Relaxed surfaces of Ba6IrAl3Sc2O15 (P-6m2)

Miller indices refer to the conventional cell with roughly a = 5.8 Å, c = 29.3 Å. A slab's termination, or an adsorbate's site, needn't be the most stable one. Unless it was free, the lattice is the bulk crystal's, which may come from another functional.

A (10-10) slab (18 Al, 36 Ba, 6 Ir, 90 O and 12 Sc atoms), relaxed in r2SCAN with the first 60 atoms held:
162
Lattice="5.7648 0 0 0 29.5228 0 0 0 30.7774" pbc="T T F"
O 1.441 9.866 12.892
O 4.324 9.866 12.892
O 1.441 19.656 12.892
O 4.324 19.656 12.892
O 1.584 0 12.975
O 4.181 0 12.975
Ir 2.882 1.422 13.725
Ba 2.882 4.986 13.725
Sc 2.882 8.614 13.725
Ba 2.882 11.978 13.725
O 0 12.443 13.743
O 0 17.08 13.743
Ba 2.882 17.545 13.725
Sc 2.882 20.909 13.725
Ba 2.882 24.537 13.725
Ir 2.882 28.101 13.725
O 1.439 2.696 14.558
O 4.326 2.696 14.558
O 1.424 7.29 14.567
O 4.341 7.29 14.567
O 1.424 22.233 14.567
O 4.341 22.233 14.567
O 1.439 26.827 14.558
O 4.326 26.827 14.558
O 2.882 0 15.224
Ba 0 0 15.389
Al 0 3.252 15.389
O 0 4.967 15.389
Al 0 6.689 15.389
Ba 0 9.865 15.389
O 2.882 9.866 15.389
Al 0 13.041 15.389
O 0 14.761 15.389
Al 0 16.482 15.389
Ba 0 19.658 15.389
O 2.882 19.656 15.389
Al 0 22.834 15.389
O 0 24.556 15.389
Al 0 26.271 15.389
O 1.425 12.443 16.211
O 4.34 12.443 16.211
O 1.425 17.08 16.211
O 4.34 17.08 16.211
O 0 7.29 17.033
O 0 22.233 17.033
Ba 2.882 1.989 17.053
O 0 2.696 17.051
Ba 2.882 7.754 17.053
Sc 2.882 11.121 17.053
Ba 2.882 14.761 17.053
Sc 2.882 18.402 17.053
Ba 2.882 21.769 17.053
O 0 26.827 17.051
Ba 2.882 27.534 17.053
O 1.441 9.866 17.885
O 4.324 9.866 17.885
O 1.441 19.656 17.885
O 4.324 19.656 17.885
O 1.299 0 17.967
O 4.466 0 17.967
O 5.521 9.641 7.494
O 5.521 19.882 7.494
O 0.933 0 8.223
O 4.284 0 8.3
Ba 5.568 11.832 8.371
Ba 5.568 17.691 8.371
Ba 0.267 4.865 8.93
Sc 5.724 8.456 8.903
O 2.981 12.126 8.879
O 2.981 17.397 8.879
Sc 5.724 21.067 8.903
Ba 0.267 24.658 8.93
Ir 5.534 1.418 9.001
Ir 5.534 28.105 9.001
O 1.639 7.483 9.457
O 1.639 22.04 9.457
O 4.318 3.03 9.595
O 4.503 6.931 9.644
O 4.503 22.592 9.644
O 4.318 26.493 9.595
O 1.322 2.645 9.798
O 1.322 26.878 9.798
Ba 2.678 0 10.129
O 5.674 9.874 10.315
O 5.674 19.649 10.315
O 5.719 0 10.356
Al 2.913 6.685 10.363
Ba 2.807 9.97 10.416
Al 2.875 13.039 10.355
O 2.616 14.761 10.449
Al 2.875 16.483 10.355
Ba 2.807 19.553 10.416
Al 2.913 22.838 10.363
Al 2.804 3.307 10.458
O 2.417 5.015 10.534
O 2.417 24.508 10.534
Al 2.804 26.216 10.458
O 1.518 12.337 11.27
O 4.325 12.559 11.283
O 4.325 16.964 11.283
O 1.518 17.186 11.27
Ba 0.11 14.761 11.895
O 2.949 7.338 12.003
Sc 5.742 11.198 12.021
Sc 5.742 18.324 12.021
O 2.949 22.185 12.003
Ba 5.73 2.016 12.143
O 2.976 2.765 12.122
Ba 0.001 7.765 12.125
Ba 0.001 21.758 12.125
O 2.976 26.758 12.122
Ba 5.73 27.507 12.143
Ba 5.763 11.982 18.606
Ba 5.763 17.541 18.606
Ir 5.762 1.443 18.682
Ba 0.123 5.094 18.656
Sc 5.747 8.557 18.733
Sc 5.747 20.966 18.733
Ba 0.123 24.429 18.656
Ir 5.762 28.079 18.682
O 2.945 12.423 18.81
O 2.945 17.099 18.81
O 1.462 2.723 19.427
O 4.401 2.905 19.413
O 4.401 26.618 19.413
O 1.462 26.8 19.427
O 4.324 7.185 19.498
O 1.511 7.367 19.517
O 1.511 22.156 19.517
O 4.324 22.338 19.498
Ba 2.881 0 20.247
O 0.004 0 20.271
Al 2.901 3.254 20.317
Ba 2.818 9.769 20.332
O 2.44 14.761 20.332
Ba 2.818 19.754 20.332
Al 2.901 26.268 20.317
O 2.68 4.961 20.445
Al 2.885 6.697 20.438
Al 2.929 13.072 20.445
Al 2.929 16.451 20.445
Al 2.885 22.826 20.438
O 2.68 24.562 20.445
O 5.695 9.865 20.454
O 5.695 19.658 20.454
O 4.517 12.818 21.168
O 4.517 16.704 21.168
O 1.643 12.304 21.37
O 1.643 17.219 21.37
Ba 5.727 2.266 21.648
Ba 5.727 27.257 21.648
O 3.039 2.198 21.711
O 3.039 27.324 21.711
O 2.981 7.631 21.902
Sc 5.738 11.267 21.866
Ba 0.355 14.761 21.907
Sc 5.738 18.255 21.866
O 2.981 21.892 21.902
Ba 5.595 7.9 22.355
Ba 5.595 21.623 22.355
O 5.549 10.085 23.276
O 5.549 19.437 23.276

A (0001) slab (12 Al, 24 Ba, 4 Ir, 60 O and 8 Sc atoms), relaxed in r2SCAN with the first 80 atoms held:
108
Lattice="5.7648 0 0 0 9.9849 0 0 0 45.3228" pbc="T T F"
Ba 0 0 12.796
O 2.882 0 12.795
O 1.441 2.496 12.795
O 4.324 2.496 12.795
O 0 4.993 12.795
Ba 2.882 4.992 12.796
O 1.441 7.489 12.795
O 4.324 7.489 12.795
Sc 2.882 1.664 14.047
Sc 0 6.657 14.047
Ba 0 3.328 14.908
Ba 2.882 8.321 14.908
O 1.424 0.822 15.371
O 4.341 0.822 15.371
O 2.882 3.348 15.371
O 1.458 5.815 15.371
O 4.306 5.815 15.371
O 0 8.341 15.371
Al 0 0 15.972
Al 2.882 4.992 15.972
O 0 0 17.695
Ba 2.882 1.664 17.675
O 2.882 4.992 17.695
Ba 0 6.657 17.675
Al 0 0 19.409
Al 2.882 4.992 19.409
O 1.439 0.831 19.965
O 4.326 0.831 19.965
O 2.882 3.331 19.965
O 1.443 5.823 19.965
O 4.322 5.823 19.965
O 0 8.323 19.965
Ba 0 3.328 20.673
Ba 2.882 8.321 20.673
Ir 2.882 1.664 21.239
Ir 0 6.657 21.239
Ba 0 0 22.661
O 2.882 0.164 22.661
O 1.584 2.414 22.661
O 4.181 2.414 22.661
Ba 2.882 4.992 22.661
O 0 5.157 22.661
O 1.299 7.407 22.661
O 4.466 7.407 22.661
Ir 2.882 1.664 24.084
Ir 0 6.657 24.084
Ba 0 3.328 24.65
Ba 2.882 8.321 24.65
O 1.439 0.831 25.357
O 4.326 0.831 25.357
O 2.882 3.331 25.357
O 1.443 5.823 25.357
O 4.322 5.823 25.357
O 0 8.323 25.357
Al 0 0 25.914
Al 2.882 4.992 25.914
O 0 0 27.628
Ba 2.882 1.664 27.648
O 2.882 4.992 27.628
Ba 0 6.657 27.648
Al 0 0 29.351
Al 2.882 4.992 29.351
O 1.424 0.822 29.952
O 4.341 0.822 29.952
O 2.882 3.348 29.952
O 1.458 5.815 29.952
O 4.306 5.815 29.952
O 0 8.341 29.952
Ba 0 3.328 30.415
Ba 2.882 8.321 30.415
Sc 2.882 1.664 31.275
Sc 0 6.657 31.275
Ba 0 0 32.526
O 2.882 0 32.528
O 1.441 2.496 32.528
O 4.324 2.496 32.528
O 0 4.993 32.528
Ba 2.882 4.992 32.526
O 1.441 7.489 32.528
O 4.324 7.489 32.528
O 0 9.431 7.924
Ba 2.882 8.777 8.14
Al 0 9.955 9.567
O 2.882 6.733 9.662
Al 2.882 5.044 9.765
O 0 1.582 10.306
O 1.481 4.284 10.293
O 4.284 4.284 10.293
O 1.448 9.217 10.321
O 4.317 9.217 10.321
Ba 0 6.704 10.59
Ba 2.882 1.713 10.657
Sc 0 3.297 11.504
Sc 2.882 8.409 11.604
Sc 0 3.417 33.719
Sc 2.882 8.29 33.819
Ba 2.882 1.712 34.733
Ba 0 6.705 34.666
O 1.435 4.225 35.002
O 4.33 4.225 35.002
O 2.882 6.574 35.017
O 1.402 9.276 35.03
O 4.363 9.276 35.03
Al 0 0.052 35.557
O 0 1.741 35.66
Al 2.882 4.962 35.756
Ba 0 3.785 37.183
O 2.882 4.439 37.399

A (10-10) slab (18 Al, 36 Ba, 6 Ir, 90 O and 12 Sc atoms), relaxed in r2SCAN with the first 54 atoms held:
162
Lattice="5.7648 0 0 0 29.5228 0 0 0 29.9453" pbc="T T F"
O 1.441 9.866 12.892
O 4.324 9.866 12.892
O 1.441 19.656 12.892
O 4.324 19.656 12.892
O 1.584 0 12.975
O 4.181 0 12.975
Ir 2.882 1.422 13.725
Ba 2.882 4.986 13.725
Sc 2.882 8.614 13.725
Ba 2.882 11.978 13.725
O 0 12.443 13.743
O 0 17.08 13.743
Ba 2.882 17.545 13.725
Sc 2.882 20.909 13.725
Ba 2.882 24.537 13.725
Ir 2.882 28.101 13.725
O 1.439 2.696 14.558
O 4.326 2.696 14.558
O 1.424 7.29 14.567
O 4.341 7.29 14.567
O 1.424 22.233 14.567
O 4.341 22.233 14.567
O 1.439 26.827 14.558
O 4.326 26.827 14.558
O 2.882 0 15.224
Ba 0 0 15.389
Al 0 3.252 15.389
O 0 4.967 15.389
Al 0 6.689 15.389
Ba 0 9.865 15.389
O 2.882 9.866 15.389
Al 0 13.041 15.389
O 0 14.761 15.389
Al 0 16.482 15.389
Ba 0 19.658 15.389
O 2.882 19.656 15.389
Al 0 22.834 15.389
O 0 24.556 15.389
Al 0 26.271 15.389
O 1.425 12.443 16.211
O 4.34 12.443 16.211
O 1.425 17.08 16.211
O 4.34 17.08 16.211
O 0 7.29 17.033
O 0 22.233 17.033
Ba 2.882 1.989 17.053
O 0 2.696 17.051
Ba 2.882 7.754 17.053
Sc 2.882 11.121 17.053
Ba 2.882 14.761 17.053
Sc 2.882 18.402 17.053
Ba 2.882 21.769 17.053
O 0 26.827 17.051
Ba 2.882 27.534 17.053
O 1.166 9.822 7.766
O 4.599 9.822 7.766
O 1.166 19.701 7.766
O 4.599 19.701 7.766
O 1.213 0 8.25
O 4.552 0 8.25
Ba 0 11.987 8.349
Ba 0 17.536 8.349
Sc 0 8.619 8.801
O 2.882 12.484 8.847
O 2.882 17.038 8.847
Sc 0 20.904 8.801
Ir 0 1.401 8.979
Ir 0 28.122 8.979
Ba 0 5.073 9.091
Ba 0 24.449 9.091
O 1.394 7.181 9.6
O 4.371 7.181 9.6
O 1.394 22.342 9.6
O 4.371 22.342 9.6
O 1.372 2.742 9.707
O 4.393 2.742 9.707
O 1.372 26.781 9.707
O 4.393 26.781 9.707
Ba 2.882 10.081 9.87
Ba 2.882 19.442 9.87
Ba 2.882 0 10.161
O 0 0 10.345
Al 2.882 3.258 10.437
Al 2.882 6.711 10.396
O 0 9.849 10.362
O 0 19.673 10.362
Al 2.882 22.812 10.396
Al 2.882 26.264 10.437
O 2.882 4.964 10.483
Al 2.882 13.097 10.461
Al 2.882 16.426 10.461
O 2.882 24.559 10.483
O 2.882 14.761 10.963
O 1.46 12.411 11.261
O 4.305 12.411 11.261
O 1.46 17.112 11.261
O 4.305 17.112 11.261
Ba 0 14.761 11.915
Ba 0 7.835 12.036
Sc 0 11.16 11.968
Sc 0 18.363 11.968
Ba 0 21.688 12.036
Ba 0 2.036 12.148
O 2.882 2.711 12.115
O 2.882 7.221 12.087
O 2.882 22.302 12.087
O 2.882 26.812 12.115
Ba 0 27.487 12.148
O 1.282 0 17.989
O 4.483 0 17.989
O 1.442 9.883 18.044
O 4.322 9.883 18.044
O 1.442 19.64 18.044
O 4.322 19.64 18.044
Ba 0 5.012 18.584
Ba 0 12.049 18.56
Ba 0 17.474 18.56
Ba 0 24.511 18.584
Ir 0 1.443 18.694
Sc 0 8.544 18.71
Sc 0 20.978 18.71
Ir 0 28.08 18.694
O 2.882 12.505 18.824
O 2.882 17.018 18.824
O 1.41 2.817 19.424
O 4.355 2.817 19.424
O 1.41 26.705 19.424
O 4.355 26.705 19.424
O 1.443 7.264 19.584
O 4.322 7.264 19.584
O 1.443 22.258 19.584
O 4.322 22.258 19.584
O 0 0 20.278
Ba 2.882 0 20.251
Al 2.882 3.233 20.327
Ba 2.882 9.768 20.348
Ba 2.882 19.755 20.348
Al 2.882 26.29 20.327
O 2.882 4.946 20.444
O 2.882 24.577 20.444
Al 2.882 6.673 20.451
Al 2.882 13.045 20.486
Al 2.882 16.478 20.486
Al 2.882 22.849 20.451
O 2.882 14.761 20.744
O 0 9.719 20.751
O 0 19.804 20.751
O 1.429 12.393 21.26
O 4.335 12.393 21.26
O 1.429 17.129 21.26
O 4.335 17.129 21.26
O 2.882 2.174 21.719
Ba 0 2.251 21.67
Ba 0 14.761 21.714
Ba 0 27.272 21.67
O 2.882 27.349 21.719
O 2.882 7.566 21.944
Sc 0 11.257 21.9
Sc 0 18.266 21.9
O 2.882 21.957 21.944
Ba 0 7.494 22.031
Ba 0 22.029 22.031

A (10-11) slab (18 Al, 36 Ba, 6 Ir, 90 O and 12 Sc atoms), relaxed in r2SCAN with the first 65 atoms held:
162
Lattice="5.7648 0 0 2.8824 29.942 0 0 0 30.4816" pbc="T T F"
Ba 2.882 8.895 12.293
O 5.765 8.896 12.293
Sc 5.765 20.061 12.494
Ba 5.765 0.851 12.621
O 2.882 1.549 12.736
Al 2.882 12.026 12.823
O 2.882 13.722 13.109
Ba 5.765 23.638 13.099
O 4.466 28.68 13.19
O 7.064 28.68 13.19
Al 2.882 15.419 13.396
O 2.882 6.082 13.485
O 1.457 11.299 13.534
O 4.307 11.299 13.534
O 4.306 21.226 13.545
O 7.223 21.226 13.545
Ba 5.765 6.535 13.582
Ir 5.765 27.152 13.693
O 5.765 18.549 13.926
Ba 2.882 18.55 13.926
Sc 5.765 9.855 14.143
Ir 2.882 0.015 14.167
O 4.307 15.871 14.307
O 7.222 15.871 14.307
O 4.322 25.757 14.302
O 7.208 25.757 14.302
Al 2.882 21.681 14.455
O 2.882 23.38 14.743
Ba 2.882 3.529 14.761
O 1.441 8.48 14.755
O 4.324 8.48 14.755
Ba 5.765 13.445 14.75
Al 2.882 25.07 15.028
O 1.439 1.132 15.201
O 4.326 1.132 15.201
Sc 2.882 7.106 15.366
Sc 5.765 17.035 15.357
O 5.765 28.305 15.409
Ba 2.882 28.277 15.571
Ba 2.882 10.423 15.927
Ba 5.765 20.354 15.919
O 1.424 5.66 15.976
O 4.341 5.66 15.976
O 5.765 10.878 16.023
O 2.882 20.815 15.976
Al 5.765 1.542 16.113
O 5.765 3.232 16.399
O 4.324 18.133 16.387
O 7.206 18.133 16.387
Al 5.765 4.931 16.686
O 5.765 15.45 16.796
O 2.882 25.342 16.76
Ba 2.882 15.912 16.855
Ba 5.765 26.039 16.88
O 2.882 8.063 17.216
Ba 5.765 8.062 17.216
Sc 2.882 19.229 17.416
Ba 2.882 0.018 17.543
O 5.765 0.716 17.659
Al 5.765 11.193 17.745
O 5.765 12.89 18.032
Ba 2.882 22.806 18.021
O 4.181 27.847 18.113
O 7.348 27.847 18.113
Al 5.765 14.587 18.319
O 5.765 14.519 7.729
Al 5.765 12.869 8.146
Ba 2.882 24.195 8.156
Al 5.765 15.965 8.623
O 5.765 6.708 8.654
Ba 2.882 7.28 8.725
O 1.438 12.208 8.711
O 4.327 12.208 8.711
O 4.058 29.555 8.68
O 7.472 29.555 8.68
O 4.331 22.404 8.782
O 7.198 22.404 8.782
O 2.882 19.285 8.967
Ba 5.765 19.679 8.99
Ir 2.882 28.036 9.058
Sc 2.882 10.78 9.321
Ir 5.765 0.968 9.387
O 4.36 16.497 9.369
O 7.169 16.497 9.369
O 4.265 26.527 9.407
O 7.265 26.527 9.407
O 1.519 9.303 9.704
O 4.245 9.303 9.704
Al 5.765 22.704 9.673
Ba 2.882 14.377 9.85
Ba 5.765 4.477 9.909
Al 5.765 25.945 10.133
Sc 5.765 7.912 10.224
O 1.388 2.091 10.317
O 4.377 2.091 10.317
Sc 2.882 17.912 10.291
O 5.765 24.25 10.457
Ba 5.765 29.059 10.641
Ba 2.882 21.204 10.676
O 2.882 28.638 10.859
Ba 5.765 11.136 10.991
O 5.765 21.533 11.016
O 1.486 6.535 11.054
O 4.279 6.535 11.054
O 2.882 11.628 11.121
Al 2.882 2.404 11.179
O 4.349 18.909 11.428
O 7.18 18.909 11.428
O 2.882 4.073 11.589
Al 2.882 5.775 11.776
O 5.765 26.426 11.82
O 2.882 16.236 11.861
Ba 5.765 16.783 11.901
Ba 2.882 26.506 11.987
O 5.765 5.244 18.419
Ba 2.882 5.764 18.447
O 1.411 10.462 18.486
O 4.354 10.462 18.486
O 4.332 20.37 18.578
O 7.197 20.37 18.578
Ir 2.882 26.314 18.589
Ba 5.765 17.675 18.74
O 2.882 17.734 18.941
Sc 2.882 9.046 19.108
O 4.291 24.843 19.121
O 7.238 24.843 19.121
Ir 2.882 29.161 19.062
O 4.387 15.091 19.27
O 7.142 15.091 19.27
Ba 5.765 2.86 19.529
Al 5.765 20.847 19.476
O 1.453 7.624 19.714
O 4.312 7.624 19.714
Ba 2.882 12.482 19.727
O 5.765 22.555 19.756
Al 5.765 24.268 19.935
O 1.411 0.469 20.027
O 4.354 0.469 20.027
Ba 5.765 27.448 20.343
Sc 2.882 15.992 20.44
O 2.882 27.473 20.398
Sc 5.765 6.32 20.474
Ba 2.882 19.45 20.74
O 1.474 4.776 20.909
O 4.291 4.776 20.909
Ba 5.765 9.603 20.868
O 5.765 19.803 20.941
Al 2.882 0.668 20.996
O 2.882 9.894 21.023
Al 2.882 3.96 21.324
Ba 2.882 25.031 21.426
O 2.882 14.349 21.548
O 4.361 17.169 21.516
O 7.168 17.169 21.516
O 5.765 25.085 21.48
O 2.882 2.295 21.603
Ba 5.765 14.874 21.664
Ba 2.882 7.499 22.014
O 5.765 7.417 22.125
Ba 2.882 29.492 22.115
Sc 5.765 18.264 22.158
O 5.765 29.312 22.162

A (10-13) slab (18 Al, 36 Ba, 6 Ir, 90 O and 12 Sc atoms), relaxed in r2SCAN with the first 61 atoms held:
162
Lattice="5.7648 0 0 2.8824 33.1047 0 0 0 28.906" pbc="T T F"
Ba 2.882 2.022 12.101
O 5.765 2.023 12.101
O 2.882 13.012 12.078
Ba 5.765 13.013 12.079
Ba 2.882 24.07 12.09
O 2.882 20.914 12.352
O 5.765 32.086 12.402
O 1.424 15.682 12.511
O 4.341 15.682 12.511
O 4.322 26.85 12.569
O 7.208 26.85 12.569
Ba 2.882 32.49 12.63
Ba 5.765 21.544 12.674
Ba 2.882 18.117 12.802
Ba 5.765 29.269 12.862
Sc 2.882 11.141 12.995
Al 2.882 4.854 13.538
Al 5.765 15.846 13.516
Al 2.882 26.97 13.561
O 2.882 9.2 13.898
O 1.457 3.948 14.001
O 4.307 3.948 14.001
Ba 5.765 9.624 14.091
Sc 5.765 2.388 14.153
O 1.441 0.893 14.328
O 4.324 0.893 14.328
O 2.882 6.388 14.316
O 1.441 11.883 14.305
O 4.324 11.883 14.305
O 5.765 17.382 14.295
O 2.882 28.499 14.337
Ir 2.882 21.296 14.415
O 4.181 22.903 14.389
O 7.348 22.903 14.389
Ba 2.882 14.143 14.518
Ba 5.765 25.09 14.474
Sc 5.765 32.505 14.503
O 4.326 19.783 14.581
O 7.204 19.783 14.581
O 5.765 14.566 14.71
O 4.306 30.943 14.655
O 7.223 30.943 14.655
O 2.882 25.722 14.792
Al 2.882 7.923 15.095
Al 5.765 18.911 15.071
Al 2.882 30.035 15.116
Sc 5.765 12.623 15.613
Ir 2.882 23.832 15.702
Ba 5.765 5.635 15.8
Ba 2.882 2.4 16.025
O 1.457 8.083 16.099
O 4.307 8.083 16.099
O 5.765 2.806 16.252
O 2.882 21.885 16.396
Ba 2.882 10.755 16.531
O 5.765 10.753 16.531
Ba 5.765 21.811 16.542
Ba 2.882 32.867 16.553
O 5.765 32.869 16.554
O 5.765 18.655 16.805
O 2.882 29.827 16.855
O 5.765 1.021 7.913
Ba 2.882 1.393 8.207
O 5.765 23.158 8.153
O 4.397 18.199 8.276
O 7.132 18.199 8.276
Ba 5.765 20.24 8.35
Ba 2.882 23.745 8.395
O 4.263 29.19 8.412
O 7.267 29.19 8.412
Ba 2.882 31.25 8.411
Sc 5.765 13.388 8.755
Al 2.882 18.2 9.069
Al 5.765 29.173 9.221
O 5.765 11.522 9.341
Al 5.765 6.991 9.4
O 1.477 6.229 9.599
O 4.288 6.229 9.599
Ba 5.765 16.687 9.647
O 1.438 14.1 9.72
O 4.327 14.1 9.72
Ba 2.882 27.567 9.683
Sc 5.765 1.544 9.766
O 1.518 3.134 9.753
O 4.246 3.134 9.753
Sc 2.882 4.581 9.787
O 5.765 8.633 9.824
Ba 2.882 11.825 9.758
O 2.882 19.669 10.025
Ir 5.765 23.682 10.019
O 4.411 25.181 9.95
O 7.118 25.181 9.95
O 1.503 0.059 10.166
O 4.262 0.059 10.166
O 2.882 16.877 10.311
O 4.278 22.224 10.252
O 7.252 22.224 10.252
O 5.765 30.525 10.336
Al 5.765 10.193 10.55
O 5.765 27.83 10.457
Al 2.882 21.232 10.659
Al 5.765 32.206 10.686
Sc 2.882 15.052 11.114
Ba 2.882 7.767 11.262
Ir 5.765 26.037 11.251
Ba 5.765 4.442 11.508
O 1.416 10.437 11.554
O 4.349 10.437 11.554
O 2.882 5.046 11.782
O 5.765 24.118 12.082
Ba 2.882 19.376 16.937
O 1.457 13.362 17.038
O 4.308 13.362 17.038
O 4.33 24.525 17.062
O 7.199 24.525 17.062
Ba 5.765 30.406 17.072
Ba 5.765 15.945 17.26
Ba 2.882 27.235 17.296
Sc 5.765 8.825 17.464
Al 5.765 2.703 17.969
Al 2.882 13.589 18.044
Al 5.765 24.872 17.99
O 5.765 4.409 18.266
O 5.765 26.589 18.261
O 2.882 15.284 18.494
O 1.422 1.861 18.556
O 4.342 1.861 18.556
O 5.765 7.142 18.594
Sc 2.882 0.263 18.726
O 4.432 20.67 18.683
O 7.098 20.67 18.683
O 1.394 9.715 18.831
O 4.371 9.715 18.831
Ba 2.882 23.045 18.776
O 4.328 31.85 18.833
O 7.202 31.85 18.833
Ba 2.882 7.197 18.938
Ba 5.765 11.964 18.873
Ir 5.765 19.189 18.887
Al 2.882 16.839 19.12
O 4.318 17.69 19.123
O 7.212 17.69 19.123
Al 5.765 27.987 19.212
O 2.882 12.374 19.326
O 4.33 28.826 19.304
O 7.2 28.826 19.304
Sc 2.882 30.398 19.257
Al 5.765 5.589 19.498
O 5.765 23.885 19.47
Sc 2.882 10.323 19.929
Ir 5.765 21.979 19.915
Ba 2.882 3.5 20.283
O 1.436 5.67 20.443
O 4.329 5.67 20.443
Ba 5.765 0.334 20.551
Ba 2.882 19.892 20.673
O 5.765 20.036 20.721
O 2.882 0.466 20.776
Ba 5.765 31.012 21.035
Ba 5.765 8.098 21.107
O 2.882 31.003 21.132
O 2.882 8.987 21.283

A (10-13) slab (18 Al, 36 Ba, 6 Ir, 90 O and 12 Sc atoms), relaxed in r2SCAN with the first 61 atoms held:
162
Lattice="5.7648 0 0 2.8824 33.1047 0 0 0 28.906" pbc="T T F"
Ba 2.882 2.022 12.101
O 5.765 2.023 12.101
O 2.882 13.012 12.078
Ba 5.765 13.013 12.079
Ba 2.882 24.07 12.09
O 2.882 20.914 12.352
O 5.765 32.086 12.402
O 1.424 15.682 12.511
O 4.341 15.682 12.511
O 4.322 26.85 12.569
O 7.208 26.85 12.569
Ba 2.882 32.49 12.63
Ba 5.765 21.544 12.674
Ba 2.882 18.117 12.802
Ba 5.765 29.269 12.862
Sc 2.882 11.141 12.995
Al 2.882 4.854 13.538
Al 5.765 15.846 13.516
Al 2.882 26.97 13.561
O 2.882 9.2 13.898
O 1.457 3.948 14.001
O 4.307 3.948 14.001
Ba 5.765 9.624 14.091
Sc 5.765 2.388 14.153
O 1.441 0.893 14.328
O 4.324 0.893 14.328
O 2.882 6.388 14.316
O 1.441 11.883 14.305
O 4.324 11.883 14.305
O 5.765 17.382 14.295
O 2.882 28.499 14.337
Ir 2.882 21.296 14.415
O 4.181 22.903 14.389
O 7.348 22.903 14.389
Ba 2.882 14.143 14.518
Ba 5.765 25.09 14.474
Sc 5.765 32.505 14.503
O 4.326 19.783 14.581
O 7.204 19.783 14.581
O 5.765 14.566 14.71
O 4.306 30.943 14.655
O 7.223 30.943 14.655
O 2.882 25.722 14.792
Al 2.882 7.923 15.095
Al 5.765 18.911 15.071
Al 2.882 30.035 15.116
Sc 5.765 12.623 15.613
Ir 2.882 23.832 15.702
Ba 5.765 5.635 15.8
Ba 2.882 2.4 16.025
O 1.457 8.083 16.099
O 4.307 8.083 16.099
O 5.765 2.806 16.252
O 2.882 21.885 16.396
Ba 2.882 10.755 16.531
O 5.765 10.753 16.531
Ba 5.765 21.811 16.542
Ba 2.882 32.867 16.553
O 5.765 32.869 16.554
O 5.765 18.655 16.805
O 2.882 29.827 16.855
O 5.765 1.018 7.912
O 5.765 23.146 8.126
Ba 2.882 1.387 8.206
O 4.393 18.218 8.273
O 7.136 18.218 8.273
Ba 5.765 20.261 8.337
Ba 2.882 23.724 8.393
O 4.261 29.176 8.415
O 7.268 29.176 8.415
Ba 2.882 31.235 8.418
Sc 5.765 13.376 8.753
Al 2.882 18.186 9.074
Al 5.765 29.163 9.223
O 5.765 11.506 9.327
Al 5.765 6.984 9.4
O 1.479 6.225 9.593
O 4.286 6.225 9.593
Ba 5.765 16.695 9.633
O 1.437 14.082 9.718
O 4.328 14.082 9.718
Ba 2.882 27.546 9.68
Sc 5.765 1.541 9.764
O 1.518 3.131 9.753
O 4.247 3.131 9.753
Sc 2.882 4.577 9.785
O 5.765 8.622 9.841
Ba 2.882 11.815 9.759
Ir 5.765 23.636 10.006
O 4.418 25.145 9.968
O 7.111 25.145 9.968
O 2.882 19.586 10.126
O 1.503 0.059 10.167
O 4.262 0.059 10.167
O 4.279 22.166 10.211
O 7.251 22.166 10.211
O 2.882 16.831 10.273
O 5.765 30.526 10.326
O 5.765 27.824 10.457
Al 5.765 10.19 10.55
Al 2.882 21.192 10.654
Al 5.765 32.205 10.686
Sc 2.882 15.041 11.114
Ba 2.882 7.761 11.261
Ir 5.765 26.032 11.257
Ba 5.765 4.438 11.507
O 1.416 10.44 11.553
O 4.349 10.44 11.553
O 2.882 5.046 11.781
O 5.765 24.107 12.07
Ba 2.882 19.374 16.932
O 1.456 13.364 17.038
O 4.309 13.364 17.038
O 4.329 24.525 17.061
O 7.2 24.525 17.061
Ba 5.765 30.406 17.07
Ba 5.765 15.942 17.256
Ba 2.882 27.236 17.293
Sc 5.765 8.826 17.464
Al 5.765 2.703 17.969
Al 2.882 13.591 18.043
Al 5.765 24.872 17.986
O 5.765 4.409 18.266
O 5.765 26.588 18.26
O 2.882 15.286 18.49
O 1.422 1.861 18.557
O 4.343 1.861 18.557
O 5.765 7.143 18.595
Sc 2.882 0.262 18.726
O 4.431 20.668 18.679
O 7.099 20.668 18.679
O 1.394 9.716 18.83
O 4.37 9.716 18.83
Ba 2.882 23.041 18.775
O 4.328 31.849 18.833
O 7.202 31.849 18.833
Ba 2.882 7.199 18.939
Ba 5.765 11.965 18.874
Ir 5.765 19.191 18.886
Al 2.882 16.84 19.119
O 4.317 17.693 19.127
O 7.212 17.693 19.127
Al 5.765 27.987 19.21
O 2.882 12.376 19.326
O 4.33 28.826 19.304
O 7.2 28.826 19.304
Sc 2.882 30.398 19.257
Al 5.765 5.589 19.498
O 5.765 23.883 19.467
Sc 2.882 10.325 19.928
Ir 5.765 21.983 19.917
Ba 2.882 3.5 20.282
O 1.435 5.67 20.444
O 4.33 5.67 20.444
Ba 5.765 0.334 20.55
Ba 2.882 19.889 20.671
O 5.765 20.036 20.717
O 2.882 0.466 20.776
Ba 5.765 31.011 21.034
Ba 5.765 8.097 21.109
O 2.882 31.003 21.131
O 2.882 8.987 21.282
